Relaxed structures from a DFT study of In on Cu's site at the 1/2⟨110⟩ 60° dislocation in Cu (Fm-3m)

They can include metastable forms and reference structures, such as a clean host or a free molecule. Learned potentials proposed many of the starting structures, and made any amorphous part.

The defect in the dipole's cell (Cu629In), relaxed in PBEsol with the first 423 atoms held:
630
Lattice="38.3183 0 -0.6299 1.134 24.7042 0.6525 0 0 7.559" pbc="T T T"
Cu 37.302 9.267 -0.253
Cu 34.447 11.239 -0.177
Cu 31.819 0.883 -0.057
Cu 25.798 4.902 -0.086
Cu 21.376 4.965 -0.121
Cu 16.905 5.121 -0.135
Cu 22.924 6.986 -0.073
Cu 27.272 6.958 -0.053
Cu 31.613 7.018 -0.056
Cu 18.603 7.118 -0.092
Cu 35.933 7.139 -0.117
Cu 33.022 9.123 -0.106
Cu 30.176 11.139 -0.064
Cu 36.321 1.027 0.007
Cu 33.232 2.956 -0.027
Cu 37.722 3.107 0.033
Cu 30.205 4.933 -0.049
Cu 34.618 5.036 -0.019
Cu 24.434 9.028 -0.037
Cu 28.729 9.04 -0.048
Cu 20.152 9.137 -0.045
Cu 1.882 7.311 0.271
Cu 34.638 21.572 0.59
Cu 36.044 23.65 0.636
Cu 2.519 1.179 0.718
Cu 0.779 5.183 0.729
Cu 37.773 19.651 0.664
Cu 39.147 21.733 0.676
Cu 3.948 3.23 0.837
Cu 36.519 17.538 0.844
Cu 7.054 1.239 0.867
Cu 38.01 13.446 0.908
Cu 11.574 1.232 0.953
Cu 8.514 3.272 1.002
Cu 5.376 5.264 1.049
Cu 36.582 11.314 0.997
Cu 35.155 15.408 1.004
Cu 13.071 3.241 1.051
Cu 19.151 5.034 1.129
Cu 14.624 5.216 1.125
Cu 9.965 5.306 1.124
Cu 38.073 7.225 1.056
Cu 35.164 9.186 1.094
Cu 33.741 13.292 1.095
Cu 34.068 0.947 1.237
Cu 31.001 2.902 1.207
Cu 23.59 4.921 1.154
Cu 28.002 4.907 1.194
Cu 32.408 4.977 1.225
Cu 20.756 7.04 1.176
Cu 25.098 6.959 1.198
Cu 29.444 6.98 1.209
Cu 33.777 7.071 1.185
Cu 16.478 7.215 1.163
Cu 8.213 7.37 1.197
Cu 12.332 7.409 1.169
Cu 26.582 9.021 1.222
Cu 22.288 9.067 1.22
Cu 30.876 9.075 1.191
Cu 18.027 9.23 1.212
Cu 13.807 9.441 1.219
Cu 9.595 9.493 1.25
Cu 32.311 11.181 1.15
Cu 35.471 3.026 1.258
Cu 36.843 5.107 1.274
Cu 5.38 9.435 1.33
Cu 6.79 11.538 1.327
Cu 15.279 11.455 1.26
Cu 11.032 11.574 1.276
Cu 8.23 13.638 1.325
Cu 12.496 13.624 1.302
Cu 9.696 15.72 1.333
Cu 13.987 15.659 1.337
Cu 6.839 17.767 1.347
Cu 3.883 19.775 1.335
Cu 2.234 23.81 1.326
Cu 4.005 7.338 1.35
Cu 2.533 11.462 1.442
Cu 3.964 13.57 1.393
Cu 1.111 15.571 1.445
Cu 5.401 15.675 1.358
Cu 2.503 17.683 1.365
Cu 11.186 17.778 1.36
Cu 8.288 19.837 1.367
Cu 12.703 19.811 1.406
Cu 5.296 21.849 1.355
Cu 9.753 21.882 1.421
Cu 6.732 23.905 1.412
Cu 1.119 9.351 1.524
Cu 14.21 21.822 1.469
Cu 11.227 23.913 1.505
Cu 0.26 1.11 1.93
Cu 35.528 19.575 1.856
Cu 36.899 21.653 1.904
Cu 33.785 23.576 1.852
Cu 38.3 23.733 1.927
Cu 1.669 3.186 1.986
Cu 38.663 17.619 2.031
Cu 4.785 1.219 2.052
Cu 9.318 1.248 2.18
Cu 13.827 1.177 2.232
Cu 6.231 3.251 2.2
Cu 3.078 5.236 2.17
Cu 38.716 11.397 2.162
Cu 37.29 15.494 2.156
Cu 34.39 17.446 2.242
Cu 15.343 3.156 2.32
Cu 10.794 3.279 2.294
Cu 37.302 9.267 2.267
Cu 34.447 11.239 2.343
Cu 35.876 13.363 2.262
Cu 25.798 4.902 2.434
Cu 21.376 4.965 2.399
Cu 16.905 5.121 2.384
Cu 7.662 5.286 2.365
Cu 12.299 5.29 2.387
Cu 22.924 6.986 2.447
Cu 18.603 7.118 2.427
Cu 35.933 7.139 2.403
Cu 14.389 7.326 2.424
Cu 10.282 7.41 2.438
Cu 33.022 9.123 2.414
Cu 31.819 0.883 2.463
Cu 36.321 1.027 2.526
Cu 33.232 2.956 2.492
Cu 30.205 4.933 2.47
Cu 34.618 5.036 2.501
Cu 27.272 6.958 2.466
Cu 31.613 7.018 2.463
Cu 6.117 7.343 2.503
Cu 24.434 9.028 2.483
Cu 28.729 9.04 2.472
Cu 20.152 9.137 2.475
Cu 15.915 9.339 2.473
Cu 7.49 9.461 2.54
Cu 11.7 9.499 2.49
Cu 30.176 11.139 2.456
Cu 17.398 11.351 2.517
Cu 13.156 11.537 2.525
Cu 37.722 3.107 2.552
Cu 4.665 11.505 2.634
Cu 8.911 11.566 2.556
Cu 6.098 13.609 2.611
Cu 10.362 13.648 2.569
Cu 14.627 13.561 2.56
Cu 7.548 15.706 2.6
Cu 11.843 15.705 2.593
Cu 4.669 17.732 2.61
Cu 13.359 17.744 2.632
Cu 9.011 17.784 2.611
Cu 1.675 19.72 2.579
Cu 6.086 19.815 2.609
Cu 10.493 19.836 2.647
Cu 3.066 21.799 2.589
Cu 7.524 21.876 2.647
Cu 4.482 23.87 2.623
Cu 3.256 9.406 2.669
Cu 1.828 13.517 2.715
Cu 3.254 15.63 2.651
Cu 11.98 21.866 2.709
Cu 8.982 23.918 2.724
Cu 1.882 7.311 2.79
Cu 13.468 23.881 2.791
Cu 34.638 21.572 3.11
Cu 2.519 1.179 3.238
Cu 0.779 5.183 3.249
Cu 37.773 19.651 3.183
Cu 39.147 21.733 3.195
Cu 36.044 23.65 3.156
Cu 7.054 1.239 3.387
Cu 3.948 3.23 3.357
Cu 38.01 13.446 3.427
Cu 36.519 17.538 3.364
Cu 11.574 1.232 3.472
Cu 8.514 3.272 3.521
Cu 36.582 11.314 3.517
Cu 35.155 15.408 3.524
Cu 13.071 3.241 3.571
Cu 19.151 5.034 3.649
Cu 14.624 5.216 3.644
Cu 5.376 5.264 3.569
Cu 9.965 5.306 3.644
Cu 38.073 7.225 3.576
Cu 35.164 9.186 3.614
Cu 33.741 13.292 3.615
Cu 31.001 2.902 3.727
Cu 23.59 4.921 3.674
Cu 28.002 4.907 3.713
Cu 32.408 4.977 3.744
Cu 20.756 7.04 3.696
Cu 25.098 6.959 3.718
Cu 29.444 6.98 3.729
Cu 33.777 7.071 3.705
Cu 16.478 7.215 3.683
Cu 8.213 7.37 3.717
Cu 12.332 7.409 3.689
Cu 26.582 9.021 3.741
Cu 22.288 9.067 3.739
Cu 30.876 9.075 3.711
Cu 18.027 9.23 3.732
Cu 13.807 9.441 3.739
Cu 32.311 11.181 3.669
Cu 34.068 0.947 3.757
Cu 35.471 3.026 3.777
Cu 36.843 5.107 3.793
Cu 5.38 9.435 3.849
Cu 9.595 9.493 3.769
Cu 6.79 11.538 3.847
Cu 15.279 11.455 3.779
Cu 11.032 11.574 3.796
Cu 8.23 13.638 3.844
Cu 12.496 13.624 3.822
Cu 2.234 23.81 3.846
Cu 4.005 7.338 3.87
Cu 3.964 13.57 3.913
Cu 5.401 15.675 3.878
Cu 9.696 15.72 3.853
Cu 13.987 15.659 3.857
Cu 2.503 17.683 3.885
Cu 6.839 17.767 3.866
Cu 11.186 17.778 3.88
Cu 3.883 19.775 3.854
Cu 8.288 19.837 3.887
Cu 12.703 19.811 3.925
Cu 5.296 21.849 3.875
Cu 9.753 21.882 3.941
Cu 6.732 23.905 3.932
Cu 1.119 9.351 4.043
Cu 2.533 11.462 3.961
Cu 1.111 15.571 3.965
Cu 14.21 21.822 3.989
Cu 11.227 23.913 4.024
Cu 0.26 1.11 4.449
Cu 35.528 19.575 4.376
Cu 36.899 21.653 4.424
Cu 33.785 23.576 4.372
Cu 38.3 23.733 4.447
Cu 1.669 3.186 4.505
Cu 38.663 17.619 4.55
Cu 4.785 1.219 4.571
Cu 9.318 1.248 4.7
Cu 6.231 3.251 4.719
Cu 3.078 5.236 4.69
Cu 38.716 11.397 4.681
Cu 37.29 15.494 4.676
Cu 13.827 1.177 4.751
Cu 15.343 3.156 4.84
Cu 10.794 3.279 4.814
Cu 37.302 9.267 4.786
Cu 35.876 13.363 4.781
Cu 34.39 17.446 4.762
Cu 21.376 4.965 4.919
Cu 16.905 5.121 4.904
Cu 7.662 5.286 4.885
Cu 12.299 5.29 4.907
Cu 18.603 7.118 4.947
Cu 35.933 7.139 4.922
Cu 14.389 7.326 4.943
Cu 33.022 9.123 4.934
Cu 34.447 11.239 4.862
Cu 31.819 0.883 4.982
Cu 36.321 1.027 5.046
Cu 33.232 2.956 5.012
Cu 25.798 4.902 4.953
Cu 30.205 4.933 4.99
Cu 34.618 5.036 5.02
Cu 22.924 6.986 4.966
Cu 27.272 6.958 4.986
Cu 31.613 7.018 4.983
Cu 6.117 7.343 5.022
Cu 10.282 7.41 4.958
Cu 24.434 9.028 5.003
Cu 28.729 9.04 4.992
Cu 20.152 9.137 4.994
Cu 15.915 9.339 4.992
Cu 11.7 9.499 5.01
Cu 30.176 11.139 4.975
Cu 17.398 11.351 5.037
Cu 13.156 11.537 5.045
Cu 37.722 3.107 5.072
Cu 7.49 9.461 5.06
Cu 8.911 11.566 5.076
Cu 6.098 13.609 5.131
Cu 10.362 13.648 5.089
Cu 14.627 13.561 5.08
Cu 7.548 15.706 5.12
Cu 11.843 15.705 5.113
Cu 4.669 17.732 5.129
Cu 9.011 17.784 5.13
Cu 1.675 19.72 5.099
Cu 6.086 19.815 5.129
Cu 3.066 21.799 5.109
Cu 4.482 23.87 5.142
Cu 3.256 9.406 5.188
Cu 4.665 11.505 5.153
Cu 1.828 13.517 5.234
Cu 3.254 15.63 5.17
Cu 13.359 17.744 5.151
Cu 10.493 19.836 5.167
Cu 7.524 21.876 5.167
Cu 11.98 21.866 5.229
Cu 8.982 23.918 5.244
Cu 1.882 7.311 5.31
Cu 13.468 23.881 5.311
Cu 34.638 21.571 5.63
Cu 37.773 19.651 5.703
Cu 39.147 21.733 5.715
Cu 36.044 23.65 5.675
Cu 2.519 1.179 5.758
Cu 0.779 5.183 5.768
Cu 7.054 1.239 5.907
Cu 3.948 3.23 5.877
Cu 38.01 13.446 5.947
Cu 36.519 17.538 5.883
Cu 11.574 1.232 5.992
Cu 8.514 3.272 6.041
Cu 36.582 11.314 6.036
Cu 35.155 15.408 6.043
Cu 13.071 3.241 6.09
Cu 5.376 5.264 6.088
Cu 38.073 7.225 6.096
Cu 35.164 9.186 6.133
Cu 33.741 13.292 6.134
Cu 31.001 2.902 6.247
Cu 23.59 4.921 6.194
Cu 28.002 4.907 6.233
Cu 19.151 5.034 6.168
Cu 14.624 5.216 6.164
Cu 9.965 5.306 6.164
Cu 20.756 7.04 6.215
Cu 25.098 6.959 6.237
Cu 29.444 6.98 6.249
Cu 33.777 7.071 6.224
Cu 16.478 7.215 6.202
Cu 8.213 7.37 6.236
Cu 12.332 7.409 6.209
Cu 30.876 9.075 6.231
Cu 32.311 11.181 6.189
Cu 34.068 0.947 6.277
Cu 35.471 3.026 6.297
Cu 32.408 4.977 6.264
Cu 36.843 5.107 6.313
Cu 26.582 9.021 6.261
Cu 22.288 9.067 6.259
Cu 18.027 9.23 6.251
Cu 13.807 9.441 6.258
Cu 9.595 9.493 6.289
Cu 15.279 11.455 6.299
Cu 11.032 11.574 6.316
Cu 12.496 13.624 6.342
Cu 4.005 7.338 6.389
Cu 5.38 9.435 6.369
Cu 6.79 11.538 6.367
Cu 3.964 13.57 6.433
Cu 8.23 13.638 6.364
Cu 5.401 15.675 6.397
Cu 9.696 15.72 6.373
Cu 13.987 15.659 6.377
Cu 2.503 17.683 6.404
Cu 6.839 17.767 6.386
Cu 11.186 17.778 6.4
Cu 3.883 19.775 6.374
Cu 8.288 19.837 6.406
Cu 12.703 19.811 6.445
Cu 5.296 21.849 6.395
Cu 2.234 23.81 6.365
Cu 2.533 11.462 6.481
Cu 1.111 15.571 6.484
Cu 14.21 21.822 6.509
Cu 9.753 21.882 6.461
Cu 6.732 23.905 6.452
Cu 11.227 23.913 6.544
Cu 1.119 9.351 6.563
Cu 35.528 19.575 6.895
Cu 36.899 21.653 6.944
Cu 33.785 23.576 6.892
Cu 0.26 1.11 6.969
Cu 1.669 3.186 7.025
Cu 38.3 23.733 6.966
Cu 4.785 1.219 7.091
Cu 38.663 17.619 7.07
Cu 9.318 1.248 7.22
Cu 6.231 3.251 7.239
Cu 3.078 5.236 7.209
Cu 38.716 11.397 7.201
Cu 37.29 15.494 7.196
Cu 13.827 1.177 7.271
Cu 10.794 3.279 7.334
Cu 35.876 13.363 7.301
Cu 34.39 17.446 7.281
Cu 15.343 3.156 7.359
Cu 7.662 5.286 7.405
Cu 12.299 5.29 7.426
Cu 6.117 7.343 7.542
Cu 14.389 7.326 7.463
Cu 10.282 7.41 7.478
Cu 15.915 9.339 7.512
Cu 11.7 9.499 7.53
Cu 7.49 9.461 7.58
Cu 17.398 11.351 7.556
Cu 13.156 11.537 7.565
Cu 8.911 11.566 7.595
Cu 10.362 13.648 7.61
Cu 14.627 13.561 7.599
Cu 7.548 15.706 7.64
Cu 11.843 15.705 7.633
Cu 4.669 17.732 7.649
Cu 1.675 19.72 7.619
Cu 6.086 19.815 7.648
Cu 3.066 21.799 7.628
Cu 3.256 9.406 7.708
Cu 4.665 11.505 7.673
Cu 6.098 13.609 7.651
Cu 3.254 15.63 7.69
Cu 13.359 17.744 7.671
Cu 9.011 17.784 7.651
Cu 10.493 19.836 7.686
Cu 7.524 21.876 7.688
Cu 11.98 21.866 7.75
Cu 4.482 23.87 7.662
Cu 1.828 13.517 7.754
Cu 8.982 23.918 7.763
Cu 13.468 23.881 7.83
Cu 18.333 1 -0.261
Cu 27.33 0.837 -0.152
Cu 22.831 0.859 -0.224
Cu 19.849 2.976 -0.182
Cu 24.318 2.872 -0.145
Cu 28.775 2.874 -0.082
Cu 31.609 13.242 -0.092
Cu 25.915 11.081 -0.016
Cu 21.642 11.154 -0.004
Cu 23.114 13.166 0.029
Cu 27.363 13.177 -0.006
Cu 28.782 15.283 0.004
Cu 30.165 17.394 0.027
Cu 24.577 15.184 0.061
Cu 20.349 15.374 0.083
Cu 25.99 17.319 0.106
Cu 21.871 17.376 0.131
In 24.036 19.434 0.17
Cu 28.698 19.463 0.203
Cu 20.933 21.581 0.245
Cu 25.6 21.527 0.283
Cu 22.463 23.572 0.334
Cu 33.247 19.514 0.441
Cu 30.103 21.502 0.388
Cu 27.017 23.525 0.396
Cu 31.531 23.535 0.529
Cu 20.582 0.919 1.014
Cu 16.079 1.093 0.986
Cu 25.076 0.829 1.066
Cu 22.088 2.909 1.094
Cu 26.546 2.86 1.145
Cu 17.601 3.062 1.067
Cu 29.574 0.848 1.16
Cu 28.046 11.106 1.226
Cu 29.483 13.208 1.219
Cu 30.895 15.308 1.208
Cu 32.272 17.4 1.162
Cu 23.778 11.095 1.253
Cu 19.516 11.245 1.256
Cu 25.246 13.137 1.276
Cu 20.986 13.254 1.296
Cu 16.752 13.47 1.3
Cu 22.452 15.246 1.335
Cu 26.678 15.247 1.3
Cu 18.242 15.488 1.345
Cu 28.065 17.377 1.344
Cu 23.928 17.199 1.41
Cu 19.788 17.506 1.395
Cu 15.52 17.682 1.383
Cu 17.125 19.688 1.432
Cu 26.461 19.445 1.454
Cu 21.579 19.512 1.458
Cu 30.955 19.482 1.538
Cu 18.679 21.669 1.496
Cu 23.192 21.535 1.551
Cu 27.833 21.493 1.582
Cu 24.73 23.512 1.62
Cu 20.207 23.643 1.577
Cu 15.709 23.819 1.55
Cu 29.268 23.517 1.715
Cu 32.37 21.519 1.755
Cu 22.83 0.852 2.297
Cu 18.331 1.003 2.258
Cu 19.849 2.978 2.337
Cu 27.318 0.822 2.368
Cu 24.317 2.868 2.376
Cu 28.772 2.869 2.438
Cu 31.609 13.242 2.427
Cu 33.021 15.342 2.38
Cu 25.916 11.08 2.504
Cu 21.643 11.156 2.516
Cu 23.115 13.169 2.55
Cu 27.364 13.176 2.513
Cu 28.783 15.285 2.523
Cu 30.162 17.396 2.548
Cu 18.87 13.366 2.559
Cu 24.582 15.182 2.589
Cu 20.352 15.379 2.603
Cu 16.121 15.583 2.602
Cu 25.986 17.334 2.628
Cu 21.872 17.391 2.655
Cu 17.666 17.602 2.65
Cu 23.99 19.416 2.747
Cu 28.685 19.462 2.728
Cu 19.354 19.604 2.702
Cu 14.91 19.76 2.681
Cu 16.438 21.755 2.745
Cu 25.505 21.447 2.799
Cu 20.927 21.581 2.77
Cu 17.954 23.734 2.823
Cu 30.091 21.498 2.909
Cu 26.982 23.488 2.915
Cu 22.459 23.567 2.858
Cu 33.248 19.514 2.959
Cu 31.525 23.532 3.049
Cu 20.579 0.924 3.531
Cu 16.08 1.093 3.506
Cu 25.07 0.818 3.585
Cu 22.087 2.91 3.613
Cu 17.602 3.062 3.587
Cu 29.567 0.841 3.679
Cu 26.543 2.855 3.664
Cu 28.046 11.107 3.745
Cu 29.483 13.208 3.738
Cu 30.895 15.308 3.727
Cu 32.272 17.399 3.68
Cu 23.778 11.096 3.773
Cu 19.517 11.247 3.776
Cu 25.248 13.136 3.797
Cu 20.989 13.261 3.815
Cu 16.752 13.471 3.82
Cu 26.683 15.247 3.818
Cu 22.46 15.265 3.853
Cu 18.242 15.489 3.864
Cu 23.934 17.264 3.899
Cu 28.062 17.379 3.865
Cu 19.787 17.507 3.914
Cu 15.521 17.682 3.903
Cu 26.372 19.431 3.954
Cu 21.642 19.514 3.957
Cu 17.124 19.689 3.951
Cu 23.208 21.491 4.036
Cu 18.675 21.672 4.015
Cu 30.958 19.481 4.056
Cu 27.796 21.467 4.099
Cu 24.719 23.493 4.14
Cu 20.201 23.647 4.096
Cu 15.709 23.818 4.07
Cu 29.248 23.502 4.234
Cu 32.371 21.518 4.273
Cu 22.829 0.857 4.814
Cu 18.332 1.001 4.779
Cu 27.315 0.821 4.887
Cu 24.317 2.87 4.893
Cu 19.849 2.977 4.857
Cu 31.609 13.242 4.947
Cu 33.021 15.342 4.899
Cu 28.771 2.868 4.957
Cu 25.916 11.08 5.024
Cu 21.643 11.157 5.035
Cu 27.365 13.176 5.034
Cu 28.783 15.285 5.042
Cu 23.115 13.172 5.067
Cu 18.87 13.366 5.078
Cu 24.581 15.189 5.094
Cu 20.352 15.379 5.121
Cu 16.121 15.582 5.122
Cu 25.987 17.331 5.146
Cu 30.164 17.394 5.066
Cu 21.872 17.391 5.167
Cu 17.666 17.602 5.171
Cu 23.999 19.406 5.151
Cu 28.694 19.459 5.235
Cu 19.356 19.605 5.212
Cu 14.909 19.76 5.201
Cu 25.503 21.442 5.321
Cu 20.927 21.585 5.277
Cu 16.438 21.755 5.265
Cu 17.954 23.734 5.345
Cu 30.098 21.498 5.425
Cu 26.978 23.485 5.436
Cu 22.454 23.579 5.363
Cu 33.248 19.514 5.48
Cu 31.528 23.532 5.567
Cu 16.08 1.093 6.026
Cu 25.074 0.831 6.103
Cu 20.582 0.921 6.053
Cu 22.087 2.91 6.133
Cu 17.602 3.062 6.107
Cu 29.575 0.847 6.198
Cu 26.545 2.86 6.183
Cu 30.895 15.307 6.247
Cu 32.272 17.399 6.2
Cu 23.778 11.096 6.292
Cu 28.046 11.106 6.265
Cu 19.516 11.245 6.296
Cu 25.246 13.139 6.315
Cu 29.483 13.208 6.258
Cu 20.986 13.255 6.335
Cu 16.752 13.471 6.339
Cu 26.678 15.247 6.336
Cu 22.453 15.25 6.372
Cu 18.242 15.488 6.384
Cu 23.931 17.21 6.387
Cu 28.067 17.374 6.384
Cu 19.788 17.506 6.434
Cu 15.52 17.682 6.422
Cu 26.469 19.437 6.453
Cu 21.581 19.513 6.458
Cu 17.126 19.688 6.471
Cu 23.182 21.553 6.52
Cu 18.679 21.67 6.535
Cu 30.958 19.481 6.576
Cu 27.837 21.488 6.614
Cu 20.207 23.643 6.617
Cu 15.709 23.819 6.59
Cu 24.725 23.516 6.657
Cu 32.372 21.519 6.793
Cu 29.269 23.516 6.752
Cu 33.021 15.342 7.419
Cu 18.869 13.364 7.598
Cu 16.12 15.582 7.642
Cu 17.665 17.601 7.69
Cu 19.352 19.604 7.737
Cu 14.91 19.76 7.72
Cu 16.439 21.755 7.784
Cu 17.956 23.733 7.864
